Relaxed surfaces of IrCsO3 (P63/mmc)

Miller indices refer to the conventional cell with roughly a = 6.2 Å, c = 15.8 Å. A slab's termination, or an adsorbate's site, needn't be the most stable one. Unless it was free, the lattice is the bulk crystal's, which may come from another functional.

A (10-13) slab (18 Cs, 18 Ir and 54 O atoms, net moment 2 μB), relaxed in r2SCAN with the first 36 atoms held:
90
Lattice="6.3961 0 0 3.1981 22.6935 0 0 0 27.7336" pbc="T T F"
O 1.316 5.571 11.974
O 5.08 5.571 11.974
O 1.882 13.159 11.999
O 4.514 13.159 11.999
O 5.141 20.738 11.962
O 7.651 20.738 11.962
Ir 6.396 6.981 12.374
Ir 3.198 14.581 12.412
Ir 6.396 22.181 12.45
O 4.514 16.003 12.825
O 8.278 16.003 12.825
O 1.882 0.897 12.85
O 4.514 0.897 12.85
O 1.255 8.424 12.862
O 5.141 8.424 12.862
Cs 6.396 3.434 13.982
Cs 3.198 11.002 13.985
Cs 6.396 18.564 13.984
O 3.198 3.185 14.194
O 6.396 10.772 14.219
Ir 3.198 1.206 14.298
O 6.396 6.833 14.342
Ir 6.396 8.806 14.336
Ir 3.198 16.3 14.26
O 3.198 18.273 14.254
O 3.198 14.334 14.377
O 6.396 21.922 14.403
Cs 3.198 6.542 14.613
Cs 6.396 14.105 14.611
Cs 3.198 21.672 14.614
O 1.882 1.515 15.746
O 4.514 1.515 15.746
O 4.453 16.682 15.735
O 8.339 16.682 15.735
O 1.316 9.103 15.771
O 5.08 9.103 15.771
O 6.587 2.076 7.527
O 3.25 9.73 7.482
O 6.268 17.265 7.534
Ir 6.339 18.544 8.648
Ir 6.487 3.333 8.661
Ir 3.223 10.921 8.686
O 5.092 20.009 9.031
O 7.636 19.976 9.037
O 1.332 4.798 9.055
O 5.177 4.752 9.064
O 1.908 12.313 9.127
O 4.522 12.325 9.127
Cs 3.213 7.241 10.001
Cs 6.392 14.866 10.058
Cs 3.198 22.455 10.08
O 6.424 7.116 10.435
Ir 6.417 5.129 10.495
Ir 3.203 12.701 10.54
O 3.204 14.672 10.472
Ir 6.387 20.334 10.476
O 6.381 22.318 10.498
O 6.388 3.119 10.607
O 3.2 10.72 10.646
O 6.41 18.316 10.59
Cs 3.208 3.117 11.04
Cs 3.198 18.311 11.043
Cs 6.403 10.686 11.078
Ir 3.177 2.941 16.18
Ir 6.424 10.536 16.211
Ir 3.179 18.133 16.219
O 1.843 4.299 16.722
O 7.763 11.895 16.742
O 8.24 19.501 16.735
O 4.306 4.411 16.765
O 5.3 12.006 16.795
O 4.292 19.641 16.818
Cs 6.408 6.717 17.37
Cs 3.191 14.352 17.419
Cs 6.372 21.905 17.427
O 3.066 2.803 18.146
Cs 6.335 2.331 18.203
Cs 3.308 9.968 18.231
O 6.548 10.403 18.177
Cs 6.289 17.572 18.196
O 3.038 18.01 18.155
Ir 2.931 4.779 18.311
Ir 6.684 12.38 18.333
Ir 2.913 20.027 18.318
O 3.913 6.15 18.729
O 5.702 13.752 18.749
O 3.811 21.467 18.7
O 1.541 4.726 19.397
O 8.075 12.337 19.42
O 7.922 19.891 19.405

A (11-24) slab (30 Cs, 30 Ir and 90 O atoms, net moment 2.1 μB), relaxed in r2SCAN:
150
Lattice="11.0784 0 0 0 20.0622 0 0 0 28.1678" pbc="T T F"
O 6.291 9.613 7.499
O 4.787 19.644 7.499
O 10.94 2.158 7.581
O 0.139 12.189 7.581
O 0.758 5.421 8.122
O 10.32 15.452 8.122
Ir 11.026 3.637 8.438
Ir 0.052 13.668 8.438
Cs 1.803 9.188 8.627
Cs 9.276 19.22 8.627
Ir 5.559 9.699 9.042
Ir 5.519 19.73 9.042
O 4.796 1.59 9.092
O 6.283 11.621 9.092
O 9.585 4.737 9.167
O 1.493 14.768 9.167
Cs 3.753 5.041 9.387
O 4.758 8.141 9.393
Cs 7.326 15.072 9.387
O 6.321 18.172 9.393
O 10.395 7.56 9.783
O 0.683 17.591 9.783
Ir 0.029 5.725 9.909
Ir 11.049 15.757 9.909
O 6.937 0.745 9.966
O 4.141 10.776 9.966
Cs 1.958 0.928 10.227
O 0.798 3.895 10.183
Cs 9.12 10.959 10.227
O 10.281 13.926 10.183
O 6.274 3.668 10.625
O 4.804 13.699 10.625
O 1.479 6.787 10.74
O 9.599 16.818 10.74
Ir 5.546 1.835 10.828
Ir 5.533 11.866 10.828
Cs 7.451 6.882 10.936
O 6.192 9.998 10.923
Cs 3.627 16.913 10.936
O 4.886 20.029 10.923
O 0.756 9.683 11.424
O 10.323 19.715 11.424
O 4.003 2.81 11.637
Ir 0.031 7.841 11.603
O 7.075 12.841 11.637
Ir 11.047 17.872 11.603
O 10.397 6.008 11.731
O 0.681 16.039 11.731
Cs 9.177 2.951 11.807
Cs 1.901 12.982 11.807
O 4.797 5.616 12.3
O 6.282 15.647 12.3
Ir 5.53 3.769 12.44
O 9.601 8.828 12.425
Ir 5.548 13.8 12.44
O 1.478 18.859 12.425
Cs 3.711 8.885 12.512
Cs 7.368 18.916 12.512
O 6.308 1.958 12.657
O 4.77 11.989 12.657
O 0.724 1.633 13.154
O 10.354 11.664 13.154
Cs 1.847 4.84 13.311
O 7.003 4.796 13.277
Ir 0.011 9.831 13.262
O 4.075 14.827 13.277
Cs 9.231 14.871 13.311
Ir 11.068 19.862 13.262
O 0.771 8.021 13.431
O 10.308 18.052 13.431
O 6.293 7.643 13.908
O 4.786 17.674 13.908
Cs 3.702 0.785 14.108
O 9.609 0.818 14.135
Ir 5.541 5.826 14.12
O 1.47 10.85 14.135
Cs 7.376 10.817 14.108
Ir 5.538 15.857 14.12
O 4.808 3.995 14.271
O 6.27 14.026 14.271
O 10.298 3.621 14.73
O 0.781 13.652 14.73
O 4.035 6.816 14.931
Cs 9.244 6.773 14.875
Cs 1.834 16.804 14.875
O 7.044 16.847 14.931
Ir 11.07 1.823 14.988
Ir 0.009 11.854 14.988
O 0.719 -0.001 15.102
O 10.359 10.03 15.102
O 4.776 9.623 15.538
O 6.303 19.654 15.538
Cs 7.35 2.719 15.698
Ir 5.549 7.81 15.742
Cs 3.728 12.75 15.698
Ir 5.53 17.841 15.742
O 1.537 2.774 15.776
O 9.541 12.806 15.776
O 6.305 5.971 15.936
O 4.773 16.003 15.936
O 0.676 5.541 16.437
Cs 1.901 8.659 16.409
O 10.403 15.573 16.437
Cs 9.178 18.69 16.409
Ir 11.046 3.708 16.561
O 7.07 8.775 16.554
Ir 0.032 13.739 16.561
O 4.008 18.806 16.554
O 10.298 1.877 16.827
O 0.78 11.908 16.827
O 4.876 1.589 17.282
Cs 3.626 4.72 17.274
O 6.202 11.62 17.282
Cs 7.453 14.751 17.274
O 9.596 4.751 17.417
Ir 5.537 9.753 17.37
O 1.482 14.782 17.417
Ir 5.541 19.784 17.37
O 4.808 7.921 17.56
O 6.27 17.952 17.56
Cs 1.96 0.615 18.001
O 10.275 7.656 17.999
Cs 9.119 10.646 18.001
O 0.803 17.687 17.999
O 6.928 0.813 18.237
O 4.151 10.844 18.237
Ir 11.035 5.825 18.257
Ir 0.043 15.856 18.257
O 0.669 3.984 18.376
O 10.409 14.015 18.376
O 6.302 3.443 18.815
Cs 7.321 6.555 18.81
O 4.777 13.474 18.815
Cs 3.758 16.586 18.81
O 1.473 6.82 19.005
O 9.606 16.852 19.005
O 6.29 9.991 19.109
O 4.789 20.022 19.109
Ir 5.505 1.883 19.167
Ir 5.573 11.914 19.167
Cs 9.253 2.425 19.585
Cs 1.826 12.456 19.585
Ir 0.027 7.899 19.76
Ir 11.052 17.931 19.76
O 10.292 6.114 20.047
O 0.787 16.145 20.047
O 4.774 1.959 20.711
O 0.106 9.351 20.658
O 6.304 11.99 20.711
O 10.973 19.382 20.658

A (10-12) slab (18 Cs, 18 Ir and 54 O atoms, net moment 1.3 μB), relaxed in r2SCAN with the first 33 atoms held:
90
Lattice="6.3961 0 0 0 19.0153 0 0 0 29.8847" pbc="T T F"
O 3.198 1.135 12.435
Cs 0 0.933 12.692
Cs 3.198 16.777 12.691
O 0 16.545 13.014
O 1.882 3.643 13.298
O 4.514 3.643 13.298
Ir 3.198 5.104 13.411
Ir 0 14.612 13.411
O 1.943 6.616 13.603
O 4.453 6.616 13.603
O 0 12.708 13.916
Cs 0 9.365 14.193
Cs 3.198 12.53 14.19
O 3.198 9.186 14.467
O 1.255 15.279 14.78
O 5.141 15.279 14.78
Ir 3.198 7.283 14.972
Ir 0 16.79 14.972
O 1.316 18.251 15.085
O 5.08 18.251 15.085
O 3.198 5.349 15.369
Cs 3.198 1.947 15.691
Cs 0 5.118 15.692
O 0 1.744 15.948
O 1.882 7.858 16.32
O 4.514 7.858 16.32
Ir 3.198 9.334 16.442
Ir 0 18.841 16.442
O 1.882 10.809 16.565
O 4.514 10.809 16.565
O 0 16.923 16.937
Cs 0 13.55 17.193
Cs 3.198 16.721 17.194
O 3.198 16.33 8.056
O 3.198 0.663 8.518
Cs 3.198 4.48 8.511
O 1.406 7.005 8.733
O 4.99 7.005 8.733
Ir 3.198 17.771 8.983
Ir 0 8.005 9.104
O 1.233 9.646 9.263
O 5.163 9.646 9.263
Cs 3.198 12.091 9.558
O 0 12.338 9.953
Cs 0 15.932 9.951
O 1.902 18.366 10.336
O 4.494 18.366 10.336
Ir 3.198 0.852 10.456
Ir 0 10.445 10.503
O 1.967 2.384 10.627
O 4.429 2.384 10.627
O 0 8.508 10.986
Cs 3.198 8.355 11.252
O 3.198 5.008 11.407
Cs 0 5.264 11.488
O 1.331 11.093 11.846
O 5.065 11.093 11.846
Ir 0 12.539 11.935
Ir 3.198 3.088 11.975
O 1.308 14.031 12.039
O 5.089 14.031 12.039
O 3.198 13.319 17.565
O 1.308 0.408 17.821
O 5.088 0.408 17.821
Ir 0 1.894 17.917
Ir 3.198 11.383 17.926
O 1.284 3.367 18.052
O 5.112 3.367 18.052
Cs 0 9.291 18.424
O 3.198 9.467 18.434
Cs 3.198 6.161 18.663
O 0 6.009 18.939
O 1.959 12.051 19.293
O 4.437 12.051 19.293
Ir 0 4.057 19.432
Ir 3.198 13.585 19.512
O 1.879 15.087 19.628
O 4.517 15.087 19.628
O 0 2.15 19.899
Cs 0 17.542 19.952
Cs 3.198 2.366 20.277
O 1.218 4.872 20.653
O 5.178 4.872 20.653
Ir 0 6.541 20.809
Ir 3.198 15.708 20.934
O 1.422 7.519 21.171
O 4.974 7.519 21.171
Cs 3.198 10.02 21.39
O 3.198 13.798 21.426
O 3.198 17.203 21.779

A (10-14) slab (24 Cs, 24 Ir and 72 O atoms, net moment 2 μB), relaxed in r2SCAN with the first 44 atoms held:
120
Lattice="6.3961 0 0 0 27.0143 0 0 0 29.0558" pbc="T T F"
O 1.316 4.525 12.228
O 5.08 4.525 12.228
O 1.882 26.788 12.443
O 4.514 26.788 12.443
O 0 17.409 12.663
Ir 0 5.865 12.821
Ir 0 19.372 12.821
Cs 3.198 17.149 12.862
Cs 3.198 21.653 12.864
O 0 21.327 13.091
O 1.882 12.035 13.313
O 4.514 12.035 13.313
O 1.255 7.225 13.506
O 5.141 7.225 13.506
O 3.198 24.919 13.748
Cs 0 2.128 13.919
Ir 3.198 13.385 13.92
Cs 0 24.642 13.922
Ir 3.198 26.892 13.92
O 3.198 1.851 14.093
O 1.255 19.544 14.335
O 5.141 19.544 14.335
O 1.882 14.735 14.528
O 4.514 14.735 14.528
O 0 5.443 14.749
Cs 3.198 5.117 14.977
Ir 0 7.398 15.02
Cs 3.198 9.62 14.979
Ir 0 20.905 15.02
O 0 9.361 15.178
O 1.882 26.996 15.397
O 4.514 26.996 15.397
O 1.316 22.245 15.612
O 5.08 22.245 15.612
O 3.198 12.865 15.832
Ir 3.198 1.321 15.99
Cs 0 12.606 16.031
Ir 3.198 14.828 15.99
Cs 0 17.11 16.033
O 3.198 16.784 16.26
O 1.316 7.491 16.482
O 5.08 7.491 16.482
O 1.943 2.682 16.675
O 4.453 2.682 16.675
O 0.297 15.411 7.109
O 1.012 2.702 7.282
O 3.194 24.277 7.886
O 4.256 10.528 8.155
Ir 0.11 16.345 8.524
Ir 0.075 3.035 8.666
O 6.367 18.297 8.746
Cs 3.273 14.167 8.867
Cs 3.195 18.924 9.003
O 5.075 4.169 9.197
O 1.964 9.182 9.208
Ir 3.181 10.417 9.479
Ir 3.195 23.778 9.526
O 3.193 21.981 9.584
O 5.14 16.428 9.996
O 3.197 25.803 9.973
Cs 6.393 26.264 9.988
O 1.321 16.372 10.082
Cs 6.392 21.821 10.105
O 1.963 11.743 10.325
O 4.415 11.853 10.347
O 0.047 2.323 10.418
Ir 6.362 4.351 10.714
Ir 0.003 17.762 10.666
O 6.358 6.313 10.891
Cs 3.171 6.819 10.931
Cs 3.226 2.256 11.016
O 1.993 23.992 11.107
O 4.399 23.99 11.105
O 1.253 19.136 11.31
O 5.15 19.17 11.3
O 3.194 10.022 11.471
Cs 0.012 9.75 11.8
Ir 3.208 11.95 11.836
Ir 3.197 25.406 11.839
O 3.205 13.929 12.019
Cs 0 14.183 12.04
Cs 3.2 19.995 16.85
O 6.393 20.28 16.896
Ir 6.395 8.826 17.061
Ir 6.395 22.265 17.079
Cs 3.196 24.54 17.133
O 1.953 15.036 17.509
O 4.437 14.997 17.52
O 0.02 24.191 17.457
O 1.22 10.183 17.719
O 5.177 10.184 17.72
O 3.203 0.933 17.903
Cs 0.002 4.958 17.925
Ir 3.201 2.879 18.195
Ir 3.196 16.384 18.218
Cs 0.04 0.633 18.272
O 3.202 4.845 18.427
O 5.195 22.349 18.563
O 1.247 22.454 18.59
O 1.875 17.801 18.811
O 6.394 8.427 18.946
Cs 3.197 12.396 18.945
O 4.437 17.711 18.938
Cs 3.197 8.092 19.219
O 0 12.279 19.169
Ir 6.394 10.449 19.361
Ir 0.045 23.79 19.43
O 1.885 3.015 19.646
O 4.519 3.014 19.644
O 1.247 25.033 19.722
Cs 0.007 15.149 19.859
Cs 6.3 19.99 20.042
O 3.25 15.817 20.138
Ir 3.203 4.299 20.33
O 1.426 10.342 20.388
O 4.966 10.356 20.391
Ir 3.04 17.75 20.381
O 5.359 23.685 20.75
O 3.205 5.224 21.746
O 2.77 18.649 21.806

A (10-12) slab (18 Cs, 18 Ir and 54 O atoms, net moment 2 μB), relaxed in r2SCAN with the first 38 atoms held:
90
Lattice="6.3961 0 0 0 19.0153 0 0 0 30.4736" pbc="T T F"
Ir 0 1.877 12.5
Ir 3.198 11.385 12.5
O 1.255 3.388 12.692
O 5.141 3.388 12.692
O 3.198 9.481 13.005
Cs 3.198 6.137 13.282
Cs 0 9.303 13.28
O 0 5.959 13.556
O 1.943 12.052 13.87
O 4.453 12.052 13.87
Ir 0 4.056 14.062
Ir 3.198 13.563 14.062
O 1.882 15.024 14.174
O 4.514 15.024 14.174
O 0 2.122 14.459
Cs 3.198 1.891 14.782
Cs 0 17.735 14.78
O 3.198 17.532 15.037
O 1.316 4.631 15.409
O 5.08 4.631 15.409
Ir 0 6.107 15.532
Ir 3.198 15.614 15.532
O 1.316 7.582 15.655
O 5.08 7.582 15.655
O 3.198 13.696 16.027
Cs 3.198 10.323 16.282
Cs 0 13.494 16.284
O 0 10.091 16.605
O 1.882 16.204 16.89
O 4.514 16.204 16.89
Ir 0 8.158 17.002
Ir 3.198 17.665 17.002
O 1.943 0.161 17.194
O 4.453 0.161 17.194
O 0 6.254 17.507
Cs 0 2.91 17.784
Cs 3.198 6.076 17.782
O 3.198 2.732 18.058
O 5.29 16.228 8.202
O 1.457 7.006 8.251
Cs 6.257 9.624 8.903
O 3.904 5.853 9.086
O 2.982 9.176 9.077
Ir 2.861 7.22 9.295
Ir 0.01 16.643 9.424
O 1.234 15.39 9.564
O 1.234 18.176 9.748
O 5.173 18.273 9.745
Cs 3.2 1.553 10.098
O 6.384 1.809 10.542
Cs 6.38 5.297 10.548
O 4.253 7.875 10.722
O 1.78 7.988 10.778
Ir 3.128 9.418 11.025
Ir 6.387 18.901 11.07
O 4.527 10.826 11.159
O 1.823 10.883 11.185
O 0.017 16.966 11.423
Cs 3.19 16.716 11.74
Cs 0.027 13.623 11.875
O 3.196 13.313 12.116
O 1.349 0.422 12.408
O 5.031 0.459 12.407
O 1.311 8.735 18.394
O 5.087 8.736 18.392
Ir 3.197 0.818 18.549
Ir 0.001 10.226 18.56
O 1.261 11.736 18.745
O 5.138 11.735 18.744
O 3.199 17.889 18.963
Cs 3.199 14.314 19.136
Cs 0 17.586 19.104
O 0.001 14.364 19.622
O 1.921 1.546 19.866
O 4.474 1.546 19.867
Ir 3.198 3.042 20.032
Ir 0.001 12.427 20.115
O 1.778 4.476 20.232
O 4.619 4.476 20.233
Cs 6.394 7.068 20.524
O 0.001 10.472 20.507
Cs 3.199 10.535 20.853
Ir 3.198 5.204 21.366
O 1.3 13.06 21.446
O 5.097 13.059 21.445
Ir 0.001 14.536 21.589
Cs 6.395 2.469 21.955
O 3.197 3.304 21.961
O 3.2 6.802 22.027
O 0 15.955 22.524
